Relaxed structures from a DFT study of these cases:
- H2 adsorbed on amorphous HfO2 with 6.7 OH per nm², carrying the product of Ru(dmbd)(CO)3 → Ru(dmbd)(CO)2* + CO
- the reaction Ru(dmbd)(CO)2* + H2 → Ru(dmbd)(CO)2(H2) (which leaves the surface) on amorphous HfO2 with 6.7 OH per nm², carrying the product of Ru(dmbd)(CO)3 → Ru(dmbd)(CO)2* + CO
- the reaction Ru(dmbd)(CO)2* + H2 → RuH(CO)2(dmbd·H)* (and then RuC8H12O2 leaves to the gas) on amorphous HfO2 with 6.7 OH per nm², carrying the product of Ru(dmbd)(CO)3 → Ru(dmbd)(CO)2* + CO
- the reaction Ru(dmbd)(CO)2* + H2 → Ru(dmbd)(CO)(H2)* + CO on amorphous HfO2 with 6.7 OH per nm², carrying the product of Ru(dmbd)(CO)3 → Ru(dmbd)(CO)2* + CO

They can include metastable forms and reference structures, such as a clean host or a free molecule. Learned potentials proposed many of the starting structures, and made any amorphous part.

A slab (7 C, 26 H, 28 Hf, 64 O and 1 Ru atoms), relaxed in r2SCAN+rVV10 with the first 49 atoms held:
126
Lattice="11.0452 0 0 -0.3012 10.8186 0 0 0 30" pbc="T T F"
H 3.936 6.808 6
O 4.146 7.474 6.655
H 0.503 1.544 7.021
H 2.618 3.776 7.006
O 1.034 0.885 7.479
O 1.971 3.436 7.627
H 6.892 8.544 7.691
O 1.544 9.102 7.87
O 9.528 8.735 8.066
Hf 3.057 7.979 8.209
H 4.377 10.627 8.22
O 2.018 6.307 8.3
O 4.565 9.685 8.312
O 6.901 8.256 8.61
Hf -0.088 9.996 8.558
O 10.165 4.413 8.75
Hf 2.333 1.742 8.914
O 4.261 1.958 8.916
Hf 1.026 4.792 8.981
H 6.879 6.044 8.958
O 9.872 0.572 9.287
O 6.962 5.309 9.578
O 7.57 2.533 9.751
Hf 8.725 8.243 9.782
O 1.72 0.124 9.932
Hf 5.617 9.168 10.042
O 1.548 3.061 10.13
Hf 8.717 4.309 10.109
O 3.958 7.954 10.117
Hf 5.618 2.347 10.356
O 9.403 6.454 10.39
O 10.53 9.066 10.431
O 5.564 0.263 10.567
Hf 8.797 1.012 10.78
O 7.66 9.826 10.836
O 0.983 5.385 10.872
O 5.046 4.194 10.951
O 6.887 7.56 10.973
O 9.74 2.813 11.216
Hf 6.206 5.764 11.69
O 1.466 8.172 11.661
Hf 0.732 10.249 11.7
Hf -0.152 6.857 11.828
Hf 0.517 3.438 11.92
O 7.726 4.499 11.956
O 4.279 2.08 12.061
O 6.846 1.814 12.203
Hf 3.387 7.977 12.179
O 5.192 9.052 12.168
O 9.988 0.156 12.231
O 0.998 1.485 12.336
O 4.178 6.112 12.334
O 2.809 10.172 12.547
Hf 5.16 0.296 12.639
O 10.296 5.038 12.594
Hf 4.023 3.999 12.767
O 9.396 8.093 12.789
Hf 7.375 8.717 12.759
O 2.082 3.887 13.166
O 6.733 6.89 13.471
O 6.68 10.464 13.543
Hf 7.477 3.121 13.608
O 5.767 4.23 13.617
O 0.466 9.896 13.718
O 0.377 6.874 13.919
Hf 10.799 1.059 13.966
O 8.855 1.698 14.186
O -0.085 3.151 14.232
O 3.016 8.113 14.244
O 4.411 0.205 14.522
Hf 10.213 5.152 14.579
Hf 10.158 8.581 14.74
O 8.271 4.688 14.802
Hf 2.251 10.093 14.757
O 7.944 8.763 14.857
H 5.79 4.835 14.95
O 3.194 5.211 15.033
O 1.567 1.227 15.068
Hf 7.959 0.151 15.201
O 6.604 1.887 15.185
Hf 1.849 3.329 15.163
O 3.887 2.867 15.29
O 9.662 10.505 15.334
Hf 7.393 6.693 15.368
Hf 1.919 6.81 15.375
O 9.435 6.83 15.626
O 0.73 5.054 15.818
O 5.874 5.284 15.865
O 0.982 8.621 15.86
Hf 4.912 1.352 16.097
H 9.109 2.014 16.464
O 6.109 10.554 16.632
H 5.958 9.587 16.745
O 3.122 10.671 16.703
Hf 4.154 4.692 16.824
O 6.494 7.688 16.875
H 7.469 3.688 17.094
O 2.322 3.596 17.245
O 2.92 6.476 17.177
C 9.147 1.545 17.449
H 5.925 7.172 17.468
H 2.564 10.672 17.485
O 4.947 2.815 17.636
H 1.64 4.165 17.62
H 10.131 1.133 17.659
H 8.153 9.595 17.91
H 3.114 6.932 17.999
C 7.918 3.677 18.086
H 8.757 4.385 18.071
C 8.447 2.324 18.443
H 5.534 2.754 18.395
Ru 7.649 0.27 18.459
O 4.864 5.598 18.491
H 7.589 9.33 18.492
H 7.199 4.061 18.81
H 5.525 5.242 19.085
H 10.082 0.394 19.547
C 5.871 10.698 19.545
C 8.42 1.797 19.77
C 9.101 0.558 19.98
O 4.911 10.494 20.155
H 6.722 2.911 20.552
H 8.954 0.073 20.939
C 7.657 2.456 20.882
H 8.267 3.241 21.339
H 7.418 1.73 21.659

A slab (7 C, 26 H, 28 Hf, 64 O and 1 Ru atoms), relaxed in r2SCAN+rVV10 with the first 49 atoms held:
126
Lattice="11.0452 0 0 -0.3012 10.8186 0 0 0 30" pbc="T T F"
H 3.936 6.808 6
O 4.146 7.474 6.655
H 0.503 1.544 7.021
H 2.618 3.776 7.006
O 1.034 0.885 7.479
O 1.971 3.436 7.627
H 6.892 8.544 7.691
O 1.544 9.102 7.87
O 9.528 8.735 8.066
Hf 3.057 7.979 8.209
H 4.377 10.627 8.22
O 2.018 6.307 8.3
O 4.565 9.685 8.312
O 6.901 8.256 8.61
Hf -0.088 9.996 8.558
O 10.165 4.413 8.75
Hf 2.333 1.742 8.914
O 4.261 1.958 8.916
Hf 1.026 4.792 8.981
H 6.879 6.044 8.958
O 9.872 0.572 9.287
O 6.962 5.309 9.578
O 7.57 2.533 9.751
Hf 8.725 8.243 9.782
O 1.72 0.124 9.932
Hf 5.617 9.168 10.042
O 1.548 3.061 10.13
Hf 8.717 4.309 10.109
O 3.958 7.954 10.117
Hf 5.618 2.347 10.356
O 9.403 6.454 10.39
O 10.53 9.066 10.431
O 5.564 0.263 10.567
Hf 8.797 1.012 10.78
O 7.66 9.826 10.836
O 0.983 5.385 10.872
O 5.046 4.194 10.951
O 6.887 7.56 10.973
O 9.74 2.813 11.216
Hf 6.206 5.764 11.69
O 1.466 8.172 11.661
Hf 0.732 10.249 11.7
Hf -0.152 6.857 11.828
Hf 0.517 3.438 11.92
O 7.726 4.499 11.956
O 4.279 2.08 12.061
O 6.846 1.814 12.203
Hf 3.387 7.977 12.179
O 5.192 9.052 12.168
O 9.991 0.156 12.229
O 1 1.486 12.336
O 4.178 6.113 12.334
O 2.808 10.172 12.546
Hf 5.162 0.296 12.638
O 10.295 5.039 12.594
Hf 4.024 3.997 12.77
O 9.396 8.095 12.789
Hf 7.374 8.718 12.76
O 2.082 3.894 13.166
O 6.734 6.891 13.472
O 6.679 10.464 13.546
Hf 7.479 3.122 13.606
O 5.771 4.236 13.613
O 0.466 9.897 13.718
O 0.377 6.875 13.919
Hf 10.799 1.059 13.964
O 8.854 1.696 14.18
O -0.085 3.152 14.228
O 3.014 8.114 14.245
O 4.413 0.2 14.522
Hf 10.213 5.152 14.579
Hf 10.156 8.582 14.739
O 8.273 4.686 14.806
Hf 2.25 10.092 14.756
H 5.794 4.833 14.947
O 7.944 8.765 14.859
O 3.196 5.221 15.034
O 1.566 1.23 15.067
Hf 7.96 0.155 15.204
O 6.603 1.891 15.18
Hf 1.848 3.328 15.159
O 3.887 2.871 15.266
O 9.663 10.507 15.331
Hf 7.394 6.693 15.37
Hf 1.915 6.811 15.377
O 9.436 6.831 15.627
O 0.731 5.052 15.816
O 5.878 5.28 15.863
O 0.981 8.624 15.861
Hf 4.907 1.36 16.086
H 9.078 2.065 16.446
O 6.107 10.572 16.641
O 3.118 10.68 16.701
Hf 4.154 4.702 16.821
H 5.946 9.608 16.756
O 6.496 7.683 16.877
O 2.328 3.593 17.238
H 7.445 3.71 17.159
O 2.909 6.474 17.184
C 9.153 1.578 17.42
H 5.922 7.166 17.467
H 2.556 10.69 17.48
H 10.149 1.18 17.594
O 4.947 2.822 17.627
H 1.645 4.158 17.617
H 8.203 9.607 17.838
H 3.109 6.939 18.001
C 7.912 3.678 18.143
H 8.736 4.402 18.136
Ru 7.704 0.26 18.442
H 5.528 2.767 18.39
H 7.654 9.321 18.427
C 8.47 2.324 18.45
O 4.88 5.618 18.476
H 7.2 4.023 18.894
H 5.583 5.279 19.031
H 10.167 0.395 19.458
C 5.962 10.645 19.563
C 8.491 1.767 19.764
C 9.197 0.533 19.924
O 5.024 10.412 20.196
H 6.8 2.832 20.622
H 9.086 0.023 20.874
C 7.752 2.387 20.914
H 8.363 3.174 21.368
H 7.551 1.641 21.682

A slab (8 C, 26 H, 28 Hf, 65 O and 1 Ru atoms), relaxed in r2SCAN+rVV10 with the first 49 atoms held:
128
Lattice="11.0452 0 0 -0.3012 10.8186 0 0 0 30" pbc="T T F"
H 3.936 6.808 6
O 4.146 7.474 6.655
H 0.503 1.544 7.021
H 2.618 3.776 7.006
O 1.034 0.885 7.479
O 1.971 3.436 7.627
H 6.892 8.544 7.691
O 1.544 9.102 7.87
O 9.528 8.735 8.066
Hf 3.057 7.979 8.209
H 4.377 10.627 8.22
O 2.018 6.307 8.3
O 4.565 9.685 8.312
O 6.901 8.256 8.61
Hf -0.088 9.996 8.558
O 10.165 4.413 8.75
Hf 2.333 1.742 8.914
O 4.261 1.958 8.916
Hf 1.026 4.792 8.981
H 6.879 6.044 8.958
O 9.872 0.572 9.287
O 6.962 5.309 9.578
O 7.57 2.533 9.751
Hf 8.725 8.243 9.782
O 1.72 0.124 9.932
Hf 5.617 9.168 10.042
O 1.548 3.061 10.13
Hf 8.717 4.309 10.109
O 3.958 7.954 10.117
Hf 5.618 2.347 10.356
O 9.403 6.454 10.39
O 10.53 9.066 10.431
O 5.564 0.263 10.567
Hf 8.797 1.012 10.78
O 7.66 9.826 10.836
O 0.983 5.385 10.872
O 5.046 4.194 10.951
O 6.887 7.56 10.973
O 9.74 2.813 11.216
Hf 6.206 5.764 11.69
O 1.466 8.172 11.661
Hf 0.732 10.249 11.7
Hf -0.152 6.857 11.828
Hf 0.517 3.438 11.92
O 7.726 4.499 11.956
O 4.279 2.08 12.061
O 6.846 1.814 12.203
Hf 3.387 7.977 12.179
O 5.192 9.052 12.168
O 9.982 0.178 12.24
O 1.009 1.496 12.346
O 4.183 6.124 12.344
O 2.793 10.187 12.548
Hf 5.164 0.294 12.631
O 10.284 5.047 12.594
Hf 4.03 3.964 12.805
O 9.406 8.11 12.808
Hf 7.384 8.7 12.757
O 2.065 4.011 13.15
O 6.76 6.89 13.469
O 6.706 10.463 13.513
Hf 7.479 3.146 13.596
O 5.796 4.291 13.603
O 0.453 9.911 13.721
O 0.389 6.873 13.918
Hf 10.784 1.076 13.975
O -0.068 3.163 14.196
O 3.016 8.119 14.248
O 8.848 1.735 14.259
O 4.465 0.067 14.532
Hf 10.232 5.148 14.58
Hf 2.241 10.083 14.749
O 8.282 4.709 14.812
Hf 10.162 8.605 14.758
O 3.85 2.802 14.863
H 5.729 4.956 14.911
O 7.924 8.754 14.889
O 1.539 1.244 15.084
O 6.555 1.88 15.103
Hf 1.862 3.346 15.109
O 3.231 5.264 15.106
Hf 7.913 0.158 15.18
O 9.627 10.531 15.327
Hf 7.459 6.669 15.374
Hf 1.908 6.812 15.368
O 9.486 6.835 15.615
O 0.756 5.031 15.815
O 5.835 5.413 15.82
O 1.001 8.649 15.845
Hf 4.815 1.465 15.941
O 6.019 10.6 16.624
O 3.352 0.009 16.703
H 5.693 9.688 16.662
Hf 4.194 4.903 16.921
O 6.8 7.453 17.135
O 2.497 3.533 17.175
H 2.651 0.243 17.321
O 2.805 6.548 17.254
O 5.061 2.99 17.416
H 7.327 8.147 17.543
O 9.077 2.752 17.633
H 1.761 3.961 17.63
C 8.502 1.762 17.783
H 5.876 3.062 17.923
O 9.791 9.121 17.883
C 8.876 9.827 17.898
H 2.926 7.108 18.023
H 9.621 6.114 18.227
H 5.77 6.379 18.222
Ru 7.727 0.127 18.319
O 5.089 5.721 18.463
H 9.332 5.617 18.7
H 4.137 9.741 18.7
H 5.091 1.158 19.071
H 5.127 8.347 19.175
C 6.032 0.873 19.53
C 4.778 9.332 19.484
C 5.891 10.289 19.795
H 6.919 7.714 19.975
H 6.407 1.608 20.235
C 7.171 9.861 20.228
C 8.473 0.093 20.313
H 8.566 8.238 20.347
H 4.159 9.2 20.377
C 7.511 8.434 20.538
H 9.189 10.578 20.491
H 8.234 1.016 20.83
H 7.333 8.248 21.602

A slab (8 C, 26 H, 28 Hf, 65 O and 1 Ru atoms), relaxed in r2SCAN+rVV10 with the first 49 atoms held:
128
Lattice="11.0452 0 0 -0.3012 10.8186 0 0 0 30" pbc="T T F"
H 3.936 6.808 6
O 4.146 7.474 6.655
H 0.503 1.544 7.021
H 2.618 3.776 7.006
O 1.034 0.885 7.479
O 1.971 3.436 7.627
H 6.892 8.544 7.691
O 1.544 9.102 7.87
O 9.528 8.735 8.066
Hf 3.057 7.979 8.209
H 4.377 10.627 8.22
O 2.018 6.307 8.3
O 4.565 9.685 8.312
O 6.901 8.256 8.61
Hf -0.088 9.996 8.558
O 10.165 4.413 8.75
Hf 2.333 1.742 8.914
O 4.261 1.958 8.916
Hf 1.026 4.792 8.981
H 6.879 6.044 8.958
O 9.872 0.572 9.287
O 6.962 5.309 9.578
O 7.57 2.533 9.751
Hf 8.725 8.243 9.782
O 1.72 0.124 9.932
Hf 5.617 9.168 10.042
O 1.548 3.061 10.13
Hf 8.717 4.309 10.109
O 3.958 7.954 10.117
Hf 5.618 2.347 10.356
O 9.403 6.454 10.39
O 10.53 9.066 10.431
O 5.564 0.263 10.567
Hf 8.797 1.012 10.78
O 7.66 9.826 10.836
O 0.983 5.385 10.872
O 5.046 4.194 10.951
O 6.887 7.56 10.973
O 9.74 2.813 11.216
Hf 6.206 5.764 11.69
O 1.466 8.172 11.661
Hf 0.732 10.249 11.7
Hf -0.152 6.857 11.828
Hf 0.517 3.438 11.92
O 7.726 4.499 11.956
O 4.279 2.08 12.061
O 6.846 1.814 12.203
Hf 3.387 7.977 12.179
O 5.192 9.052 12.168
O 9.966 0.167 12.246
O 0.991 1.483 12.336
O 4.18 6.113 12.337
O 2.797 10.176 12.542
Hf 5.163 0.296 12.636
O 10.294 5.043 12.594
Hf 7.388 8.712 12.749
Hf 4.029 3.99 12.779
O 9.405 8.098 12.796
O 2.083 3.909 13.162
O 6.743 6.891 13.465
O 6.692 10.46 13.517
Hf 7.483 3.122 13.612
O 5.778 4.239 13.618
O 0.452 9.902 13.72
O 0.383 6.875 13.92
Hf 10.78 1.068 13.974
O -0.08 3.157 14.21
O 3.02 8.118 14.242
O 8.848 1.718 14.257
O 4.418 0.157 14.521
Hf 10.217 5.148 14.579
Hf 2.239 10.089 14.748
O 8.273 4.698 14.788
Hf 10.16 8.591 14.761
H 5.81 4.85 14.93
O 7.948 8.762 14.853
O 3.214 5.236 15.033
O 1.551 1.235 15.069
O 6.57 1.849 15.143
Hf 1.848 3.327 15.147
Hf 7.927 0.131 15.19
O 3.881 2.854 15.187
O 9.646 10.525 15.341
Hf 7.414 6.694 15.357
Hf 1.918 6.814 15.366
O 9.45 6.825 15.615
O 0.748 5.045 15.811
O 5.89 5.31 15.844
O 1.002 8.631 15.851
Hf 4.88 1.371 16.053
H 5.932 9.467 16.634
O 6.042 10.45 16.576
O 3.055 10.747 16.713
Hf 4.179 4.749 16.806
O 6.514 7.7 16.87
O 2.393 3.571 17.222
O 2.923 6.498 17.182
H 2.679 0.084 17.378
H 5.936 7.169 17.441
O 5.057 2.911 17.534
H 1.7 4.09 17.65
O 8.976 2.711 17.719
C 8.427 1.699 17.829
O 9.651 8.966 17.825
C 8.782 9.72 17.878
H 3.066 6.97 18.006
H 5.758 2.871 18.19
Ru 7.657 0.054 18.311
H -0.134 5.596 18.265
O 4.937 5.661 18.464
H 4.224 9.411 18.501
H 4.932 0.924 19.046
H 5.653 5.25 18.953
H -0.111 5.441 18.993
H 5.095 8.101 19.326
C 4.738 9.124 19.423
C 5.898 0.695 19.487
H 7.082 7.629 19.7
C 5.818 10.112 19.745
H 6.205 1.427 20.229
H 3.993 9.146 20.225
C 7.105 9.738 20.192
C 8.356 0.01 20.324
H 8.59 8.212 20.409
C 7.506 8.313 20.436
H 9.083 10.541 20.518
H 8.061 0.909 20.855
H 7.167 7.998 21.428

A slab (8 C, 24 H, 28 Hf, 65 O and 1 Ru atoms), relaxed in r2SCAN+rVV10 with the first 49 atoms held:
126
Lattice="11.0452 0 0 -0.3012 10.8186 0 0 0 30" pbc="T T F"
H 3.936 6.808 6
O 4.146 7.474 6.655
H 0.503 1.544 7.021
H 2.618 3.776 7.006
O 1.034 0.885 7.479
O 1.971 3.436 7.627
H 6.892 8.544 7.691
O 1.544 9.102 7.87
O 9.528 8.735 8.066
Hf 3.057 7.979 8.209
H 4.377 10.627 8.22
O 2.018 6.307 8.3
O 4.565 9.685 8.312
O 6.901 8.256 8.61
Hf -0.088 9.996 8.558
O 10.165 4.413 8.75
Hf 2.333 1.742 8.914
O 4.261 1.958 8.916
Hf 1.026 4.792 8.981
H 6.879 6.044 8.958
O 9.872 0.572 9.287
O 6.962 5.309 9.578
O 7.57 2.533 9.751
Hf 8.725 8.243 9.782
O 1.72 0.124 9.932
Hf 5.617 9.168 10.042
O 1.548 3.061 10.13
Hf 8.717 4.309 10.109
O 3.958 7.954 10.117
Hf 5.618 2.347 10.356
O 9.403 6.454 10.39
O 10.53 9.066 10.431
O 5.564 0.263 10.567
Hf 8.797 1.012 10.78
O 7.66 9.826 10.836
O 0.983 5.385 10.872
O 5.046 4.194 10.951
O 6.887 7.56 10.973
O 9.74 2.813 11.216
Hf 6.206 5.764 11.69
O 1.466 8.172 11.661
Hf 0.732 10.249 11.7
Hf -0.152 6.857 11.828
Hf 0.517 3.438 11.92
O 7.726 4.499 11.956
O 4.279 2.08 12.061
O 6.846 1.814 12.203
Hf 3.387 7.977 12.179
O 5.192 9.052 12.168
O 9.987 0.159 12.229
O 1.001 1.485 12.334
O 4.177 6.113 12.333
O 2.807 10.174 12.549
Hf 5.166 0.295 12.635
O 10.292 5.04 12.589
Hf 4.026 3.997 12.771
O 9.397 8.099 12.794
Hf 7.38 8.716 12.762
O 2.082 3.9 13.163
O 6.735 6.892 13.473
Hf 7.478 3.123 13.608
O 5.772 4.244 13.613
O 6.681 10.463 13.55
O 0.462 9.895 13.718
O 0.378 6.875 13.918
Hf 10.793 1.058 13.961
O 8.849 1.695 14.195
O -0.087 3.148 14.215
O 3.014 8.111 14.243
O 4.428 0.171 14.527
Hf 10.205 5.149 14.573
O 8.269 4.671 14.812
Hf 10.154 8.584 14.756
Hf 2.247 10.082 14.752
O 7.942 8.768 14.864
H 5.795 4.834 14.951
O 3.194 5.229 15.032
O 1.565 1.232 15.065
Hf 1.84 3.327 15.149
Hf 7.953 0.151 15.211
O 6.593 1.895 15.171
O 3.887 2.883 15.242
O 9.66 10.514 15.324
Hf 7.39 6.697 15.375
Hf 1.908 6.811 15.374
O 9.427 6.816 15.595
O 0.725 5.045 15.809
O 5.875 5.279 15.869
O 0.992 8.629 15.856
Hf 4.889 1.368 16.062
H 9.115 2.175 16.457
O 3.107 10.691 16.699
O 6.136 10.664 16.727
Hf 4.144 4.707 16.815
O 6.503 7.696 16.88
H 5.973 9.705 16.861
O 2.324 3.587 17.231
H 7.378 3.674 17.196
O 2.894 6.464 17.189
C 9.254 1.714 17.436
H 5.923 7.193 17.473
H 2.514 10.727 17.454
H 10.276 1.375 17.586
O 4.936 2.807 17.621
H 1.637 4.156 17.6
O 9.444 8.626 17.909
H 3.085 6.928 18.008
C 8.661 9.468 17.984
H 8.617 4.494 18.137
C 7.861 3.7 18.172
Ru 7.998 0.191 18.434
C 8.555 2.415 18.49
H 5.335 2.786 18.492
O 4.863 5.595 18.485
H 7.136 3.987 18.933
H 5.627 5.311 18.988
H 10.417 0.682 19.506
C 6.522 10.129 19.614
C 8.592 1.856 19.784
C 9.412 0.672 19.92
O 5.793 9.576 20.312
H 6.885 2.861 20.687
H 9.348 0.145 20.866
C 7.845 2.419 20.957
H 8.441 3.196 21.444
H 7.66 1.639 21.696

A slab (8 C, 24 H, 28 Hf, 65 O and 1 Ru atoms), relaxed in r2SCAN+rVV10 with the first 49 atoms held:
126
Lattice="11.0452 0 0 -0.3012 10.8186 0 0 0 30" pbc="T T F"
H 3.936 6.808 6
O 4.146 7.474 6.655
H 0.503 1.544 7.021
H 2.618 3.776 7.006
O 1.034 0.885 7.479
O 1.971 3.436 7.627
H 6.892 8.544 7.691
O 1.544 9.102 7.87
O 9.528 8.735 8.066
Hf 3.057 7.979 8.209
H 4.377 10.627 8.22
O 2.018 6.307 8.3
O 4.565 9.685 8.312
O 6.901 8.256 8.61
Hf -0.088 9.996 8.558
O 10.165 4.413 8.75
Hf 2.333 1.742 8.914
O 4.261 1.958 8.916
Hf 1.026 4.792 8.981
H 6.879 6.044 8.958
O 9.872 0.572 9.287
O 6.962 5.309 9.578
O 7.57 2.533 9.751
Hf 8.725 8.243 9.782
O 1.72 0.124 9.932
Hf 5.617 9.168 10.042
O 1.548 3.061 10.13
Hf 8.717 4.309 10.109
O 3.958 7.954 10.117
Hf 5.618 2.347 10.356
O 9.403 6.454 10.39
O 10.53 9.066 10.431
O 5.564 0.263 10.567
Hf 8.797 1.012 10.78
O 7.66 9.826 10.836
O 0.983 5.385 10.872
O 5.046 4.194 10.951
O 6.887 7.56 10.973
O 9.74 2.813 11.216
Hf 6.206 5.764 11.69
O 1.466 8.172 11.661
Hf 0.732 10.249 11.7
Hf -0.152 6.857 11.828
Hf 0.517 3.438 11.92
O 7.726 4.499 11.956
O 4.279 2.08 12.061
O 6.846 1.814 12.203
Hf 3.387 7.977 12.179
O 5.192 9.052 12.168
O 9.968 0.168 12.246
O 0.994 1.485 12.337
O 4.181 6.114 12.339
O 2.796 10.176 12.542
Hf 5.165 0.296 12.634
O 10.294 5.044 12.596
Hf 7.389 8.712 12.748
Hf 4.032 3.985 12.786
O 9.406 8.1 12.796
O 2.083 3.924 13.16
O 6.745 6.893 13.465
O 6.694 10.462 13.516
Hf 7.486 3.127 13.609
O 5.785 4.249 13.616
O 0.452 9.903 13.72
O 0.383 6.876 13.923
Hf 10.781 1.069 13.974
O -0.078 3.158 14.206
O 3.017 8.117 14.243
O 8.849 1.721 14.257
O 4.423 0.143 14.52
Hf 10.219 5.149 14.582
Hf 2.239 10.087 14.747
O 8.275 4.699 14.79
Hf 10.158 8.594 14.76
H 5.814 4.852 14.93
O 7.948 8.766 14.853
O 3.218 5.245 15.041
O 1.55 1.237 15.07
O 6.569 1.854 15.136
O 3.881 2.851 15.136
Hf 1.85 3.327 15.137
Hf 7.926 0.135 15.189
O 9.645 10.527 15.341
Hf 7.416 6.698 15.358
Hf 1.913 6.816 15.369
O 9.45 6.829 15.613
O 0.752 5.041 15.813
O 5.894 5.312 15.845
O 1.002 8.635 15.853
Hf 4.872 1.383 16.034
H 5.924 9.486 16.637
O 6.04 10.467 16.579
O 3.052 10.76 16.71
Hf 4.182 4.769 16.809
O 6.519 7.704 16.871
O 2.412 3.561 17.211
O 2.915 6.504 17.192
H 2.671 0.113 17.367
H 5.943 7.173 17.446
O 5.058 2.923 17.516
H 1.714 4.076 17.633
O 8.995 2.718 17.713
C 8.442 1.708 17.825
O 9.646 8.97 17.824
C 8.78 9.728 17.875
H 3.069 6.988 18.006
H 5.789 2.884 18.14
Ru 7.662 0.069 18.31
O 4.943 5.685 18.463
H 4.219 9.45 18.509
H 5.661 5.273 18.95
H 4.945 0.96 19.047
H 5.094 8.133 19.319
C 4.738 9.156 19.425
C 5.909 0.724 19.489
H 7.079 7.653 19.697
C 5.822 10.141 19.746
H 6.226 1.455 20.226
H 3.999 9.174 20.233
C 7.108 9.76 20.195
C 8.365 0.026 20.322
H 8.583 8.226 20.422
C 7.499 8.332 20.439
H 9.09 10.55 20.515
H 8.077 0.929 20.85
H 7.149 8.016 21.427

A molecule (8 C, 12 H, 2 O and 1 Ru atoms), relaxed in r2SCAN+rVV10:
23
pbc="F F F"
Ru -0.791 -0.58 0.993
C 1.225 -1.336 0.514
C 0.838 -0.434 -0.529
C 0.696 -0.929 -1.939
C 0.436 0.867 -0.15
C 0.043 1.942 -1.117
C 0.736 1.291 1.266
H 1.384 -2.371 0.239
H 1.862 -0.994 1.323
H 0.601 -2.015 -1.951
H -0.165 -0.505 -2.454
H 1.591 -0.671 -2.512
H -0.403 1.537 -2.023
H 0.915 2.534 -1.415
H -0.676 2.626 -0.666
H 0.383 2.301 1.46
H 1.794 1.198 1.531
C -2.417 0.342 1.273
O -3.419 0.881 1.44
C -1.704 -2.013 0.337
O -2.267 -2.923 -0.091
H -0.919 -1.402 2.375
H 0.258 0.656 2.096
